Relaxed surfaces of CsTe8Rh48 (P-42m)

Miller indices refer to the conventional cell with roughly a = 5.4 Å, c = 33.9 Å. A slab's termination, or an adsorbate's site, needn't be the most stable one. Unless it was free, the lattice is the bulk crystal's, which may come from another functional.

A (103) slab (3 Cs, 144 Rh and 24 Te atoms), relaxed in r2SCAN+rVV10 with the first 66 atoms held:
171
Lattice="5.4083 0 0 0 37.6443 0 0 0 30.8703" pbc="T T F"
Te 1.352 14.841 12.585
Rh 0 5.591 12.662
Rh 2.704 5.598 12.665
Rh 0 24.941 12.914
Rh 2.704 24.953 12.92
Rh 1.352 3.309 13.07
Rh 4.056 3.321 13.076
Rh 1.352 22.68 13.333
Rh 4.056 22.668 13.327
Rh 0 1.048 13.489
Rh 2.704 1.036 13.483
Rh 0 20.398 13.741
Rh 2.704 20.391 13.738
Te 1.352 11.148 13.818
Rh 1.351 36.397 13.889
Rh 4.057 36.407 13.895
Rh 1.352 18.125 14.154
Rh 4.056 18.118 14.15
Rh 0 8.989 14.285
Rh 2.704 8.981 14.281
Te 0 34.241 14.359
Te 2.704 28.227 14.484
Rh 0 15.843 14.562
Rh 2.704 15.835 14.558
Rh 1.352 6.706 14.693
Rh 4.056 6.698 14.689
Rh 1.352 26.062 14.947
Te 4.056 13.676 15.025
Rh 4.057 26.072 14.952
Rh 0 4.433 15.106
Rh 2.704 4.426 15.102
Rh 0 23.788 15.36
Rh 2.704 23.778 15.355
Rh 4.056 2.143 15.51
Rh 1.352 2.156 15.516
Cs 0 30.651 15.642
Rh 1.352 21.503 15.767
Rh 4.056 21.515 15.773
Rh 0 37.515 15.923
Rh 2.704 37.525 15.928
Rh 0 19.225 16.178
Rh 2.704 19.233 16.181
Te 4.056 9.983 16.258
Rh 1.352 35.241 16.336
Rh 4.057 35.23 16.332
Rh 1.352 16.952 16.59
Rh 4.056 16.96 16.594
Rh 0 7.816 16.721
Rh 2.704 7.823 16.725
Te 2.704 33.076 16.8
Te 0 27.061 16.924
Rh 0 14.67 16.998
Rh 2.704 14.678 17.002
Rh 1.352 5.533 17.129
Rh 4.056 5.54 17.133
Rh 1.351 24.906 17.394
Rh 4.057 24.896 17.388
Rh 0 3.26 17.542
Rh 2.704 3.267 17.546
Te 1.352 12.51 17.465
Rh 0 22.61 17.794
Rh 2.704 22.622 17.8
Rh 1.352 0.978 17.95
Rh 4.056 0.99 17.956
Rh 1.352 20.349 18.213
Rh 4.056 20.337 18.207
Te 1.351 12.613 7.78
Rh 1.344 5.612 8.354
Rh 4.06 5.611 8.363
Te 2.709 29.838 8.431
Rh 1.362 24.933 8.619
Rh 4.05 24.919 8.612
Rh 0.002 3.403 8.68
Rh 2.695 3.417 8.669
Rh 1.36 1.243 9.04
Rh 4.049 1.243 9.047
Rh 2.716 22.706 8.963
Rh 5.4 22.712 8.974
Rh 0.018 11.092 9.249
Rh 2.686 11.092 9.25
Rh 1.358 20.522 9.328
Rh 4.053 20.485 9.337
Te 5.407 36.682 9.29
Cs 0.004 32.471 9.531
Rh 0.015 18.303 9.714
Rh 2.686 18.3 9.711
Rh 4.051 8.975 9.845
Rh 1.353 8.967 9.908
Rh 1.374 28.211 9.874
Rh 4.039 28.21 9.878
Te 4.059 16.122 9.977
Rh 0.002 6.753 10.257
Rh 2.703 6.754 10.258
Rh 0.003 26.112 10.499
Rh 2.708 26.096 10.504
Rh 1.356 4.474 10.693
Rh 4.051 4.464 10.687
Rh 1.355 23.818 10.938
Rh 4.057 23.818 10.946
Te 4.057 12.269 11.031
Rh 0.001 2.185 11.102
Rh 2.705 2.186 11.07
Rh 0.005 21.529 11.362
Rh 2.7 21.538 11.36
Rh 4.068 37.549 11.417
Rh 1.345 37.56 11.416
Rh 1.353 19.264 11.727
Te 0.005 29.329 11.701
Rh 2.718 10.181 11.82
Rh 5.391 10.18 11.823
Rh 4.055 19.274 11.75
Te 2.706 35.403 11.898
Rh 2.711 16.994 12.09
Rh 5.402 16.986 12.091
Rh 4.061 7.878 12.246
Rh 1.351 7.859 12.274
Rh 1.358 27.258 12.474
Rh 4.059 27.258 12.479
Rh 2.705 36.352 18.34
Rh 5.403 36.347 18.373
Rh 2.702 18.063 18.579
Rh 5.407 18.075 18.594
Te 1.352 8.811 18.719
Rh 1.34 34.033 18.799
Rh 4.072 34.033 18.797
Rh 1.35 15.797 18.99
Rh 4.058 15.779 19.02
Rh 2.71 6.658 19.202
Rh 5.398 6.668 19.199
Te 2.707 25.896 19.39
Rh 1.351 4.391 19.545
Rh 4.054 4.383 19.517
Rh 2.716 13.469 19.463
Rh 5.391 13.472 19.46
Te 0.001 31.958 19.571
Rh 0.006 2.104 19.931
Rh 2.699 2.1 19.924
Rh 1.347 23.745 19.858
Rh 4.067 23.753 19.856
Rh 2.703 21.441 20.217
Rh 0 21.46 20.196
Te 4.056 11.399 20.275
Rh 1.355 37.453 20.36
Rh 4.053 37.453 20.363
Rh 1.359 19.14 20.585
Rh 4.047 19.154 20.591
Rh 2.704 35.244 20.722
Rh 0.005 35.217 20.763
Rh 0 16.939 20.985
Rh 2.704 16.936 20.98
Te 4.059 7.535 21.319
Rh 1.352 14.712 21.354
Rh 4.053 14.716 21.41
Rh 1.373 33.104 21.37
Rh 4.037 33.104 21.37
Rh 0.005 5.329 21.564
Rh 2.697 5.332 21.57
Cs 0 28.887 21.844
Rh 4.053 3.17 21.937
Rh 1.362 3.149 21.953
Rh 0.016 12.601 22.043
Rh 2.687 12.6 22.042
Te 5.404 24.597 21.989
Rh 4.022 22.41 22.249
Rh 2.712 0.957 22.263
Rh 5.404 0.96 22.252
Rh 1.382 22.413 22.256
Rh 2.694 20.211 22.527
Rh 0.003 20.266 22.505
Te 2.705 31.534 22.872
Te 1.351 11.082 23.514

A (103) slab (3 Cs, 144 Rh and 24 Te atoms), relaxed in r2SCAN+rVV10 with the first 65 atoms held:
171
Lattice="5.4083 0 0 0 37.6443 0 0 0 30.7698" pbc="T T F"
Rh 0 22.61 12.657
Rh 2.704 22.622 12.663
Rh 1.352 0.978 12.813
Rh 4.056 0.99 12.819
Rh 1.352 20.349 13.076
Rh 4.056 20.337 13.07
Rh 2.704 36.349 13.226
Rh 0 36.361 13.232
Rh 0 18.067 13.484
Rh 2.704 18.06 13.481
Te 1.352 8.817 13.561
Rh 1.351 34.066 13.633
Rh 4.057 34.076 13.638
Rh 1.352 15.794 13.897
Rh 4.056 15.787 13.894
Rh 2.704 6.65 14.024
Rh 0 6.658 14.028
Te 0 31.91 14.103
Te 2.704 25.896 14.227
Rh 0 13.512 14.305
Rh 2.704 13.504 14.302
Rh 1.352 4.375 14.436
Rh 4.056 4.367 14.433
Rh 1.352 23.731 14.691
Rh 4.057 23.741 14.695
Rh 0 2.102 14.849
Rh 2.704 2.095 14.845
Te 4.056 11.345 14.769
Rh 2.704 21.447 15.099
Rh 0 21.457 15.103
Rh 1.352 37.469 15.26
Rh 4.056 37.457 15.254
Cs 0 28.32 15.385
Rh 1.352 19.172 15.51
Rh 4.056 19.184 15.516
Rh 0 35.184 15.666
Rh 2.704 35.194 15.671
Rh 0 16.894 15.921
Rh 2.704 16.902 15.924
Te 4.056 7.652 16.001
Rh 1.352 32.91 16.079
Rh 4.057 32.899 16.075
Rh 1.352 14.621 16.334
Rh 4.056 14.629 16.337
Rh 0 5.485 16.465
Rh 2.704 5.492 16.468
Te 2.704 30.745 16.543
Rh 0 12.339 16.742
Rh 2.704 12.347 16.746
Te 0 24.73 16.667
Rh 1.352 3.202 16.873
Rh 4.056 3.209 16.876
Rh 1.351 22.575 17.137
Rh 4.057 22.565 17.131
Te 1.352 10.179 17.209
Rh 0 0.929 17.286
Rh 2.704 0.936 17.289
Rh 0 20.279 17.538
Rh 2.704 20.291 17.543
Rh 1.352 36.291 17.694
Rh 4.056 36.304 17.7
Rh 1.352 18.018 17.956
Rh 4.056 18.006 17.95
Rh 0 34.031 18.112
Rh 2.704 34.018 18.107
Te 1.35 10.259 7.527
Te 2.709 27.549 8.221
Rh 1.362 22.604 8.362
Rh 4.051 22.589 8.355
Rh 0.003 1.065 8.521
Rh 2.694 1.121 8.499
Rh 2.716 20.377 8.706
Rh 5.4 20.382 8.717
Rh 1.382 36.562 8.769
Rh 4.021 36.566 8.777
Rh 0.016 8.73 8.987
Rh 2.688 8.731 8.988
Te 5.404 34.381 9.033
Rh 1.358 18.193 9.07
Rh 4.053 18.156 9.08
Cs 0.004 30.193 9.351
Rh 0.016 15.974 9.456
Rh 2.686 15.971 9.453
Rh 4.053 6.612 9.616
Rh 1.374 25.886 9.624
Rh 4.039 25.885 9.628
Rh 1.352 6.617 9.672
Te 4.059 13.794 9.717
Rh 0 4.389 10.041
Rh 2.704 4.392 10.046
Rh 0.003 23.783 10.242
Rh 2.708 23.768 10.247
Rh 1.359 2.188 10.441
Rh 4.048 2.174 10.436
Rh 1.355 21.488 10.681
Rh 4.057 21.488 10.689
Te 4.057 9.929 10.757
Rh 0 37.512 10.83
Rh 2.703 37.532 10.809
Rh 0.005 19.2 11.105
Rh 2.7 19.208 11.103
Rh 1.347 35.227 11.167
Rh 4.067 35.219 11.169
Rh 1.353 16.935 11.47
Rh 4.055 16.944 11.493
Te 0.006 27 11.453
Rh 2.716 7.859 11.565
Rh 5.391 7.855 11.567
Te 2.707 33.076 11.636
Rh 2.712 14.665 11.832
Rh 5.401 14.657 11.833
Rh 1.35 5.53 12.036
Rh 4.058 5.548 12.007
Rh 1.358 24.927 12.218
Rh 4.059 24.927 12.224
Te 1.353 12.512 12.306
Rh 2.703 3.265 12.447
Rh 5.407 3.253 12.433
Rh 2.703 15.731 18.322
Rh 5.407 15.743 18.337
Te 1.353 6.484 18.463
Rh 4.059 31.713 18.546
Rh 1.358 31.714 18.551
Rh 1.35 13.466 18.733
Rh 4.058 13.448 18.763
Rh 2.712 4.331 18.937
Rh 5.401 4.34 18.937
Te 2.707 23.565 19.133
Rh 2.716 11.138 19.205
Rh 5.391 11.142 19.202
Rh 1.353 2.061 19.3
Rh 4.055 2.052 19.276
Te 0.006 29.641 19.317
Rh 1.347 21.414 19.603
Rh 4.067 21.422 19.601
Rh 0.005 37.441 19.665
Rh 2.7 37.433 19.667
Rh 0 19.129 19.939
Te 4.057 9.067 20.012
Rh 2.703 19.109 19.96
Rh 1.355 35.153 20.089
Rh 4.057 35.153 20.081
Rh 1.359 16.808 20.328
Rh 4.048 16.822 20.334
Rh 0.003 32.858 20.528
Rh 2.708 32.873 20.523
Rh 0 14.608 20.729
Rh 2.704 14.604 20.723
Te 4.059 5.202 21.053
Rh 1.352 12.379 21.098
Rh 1.374 30.755 21.146
Rh 4.039 30.756 21.141
Rh 4.053 12.384 21.154
Rh 0.016 3.022 21.314
Rh 2.686 3.025 21.317
Cs 0.004 26.448 21.419
Rh 1.358 0.803 21.699
Rh 4.053 0.84 21.69
Te 5.404 22.26 21.737
Rh 0.016 10.267 21.783
Rh 2.688 10.265 21.782
Rh 1.382 20.078 22
Rh 4.021 20.075 21.993
Rh 2.716 36.264 22.064
Rh 5.4 36.258 22.053
Rh 0.003 17.931 22.249
Rh 2.694 17.875 22.27
Rh 1.362 34.037 22.408
Rh 4.051 34.051 22.414
Te 2.709 29.091 22.548
Te 1.35 8.737 23.243
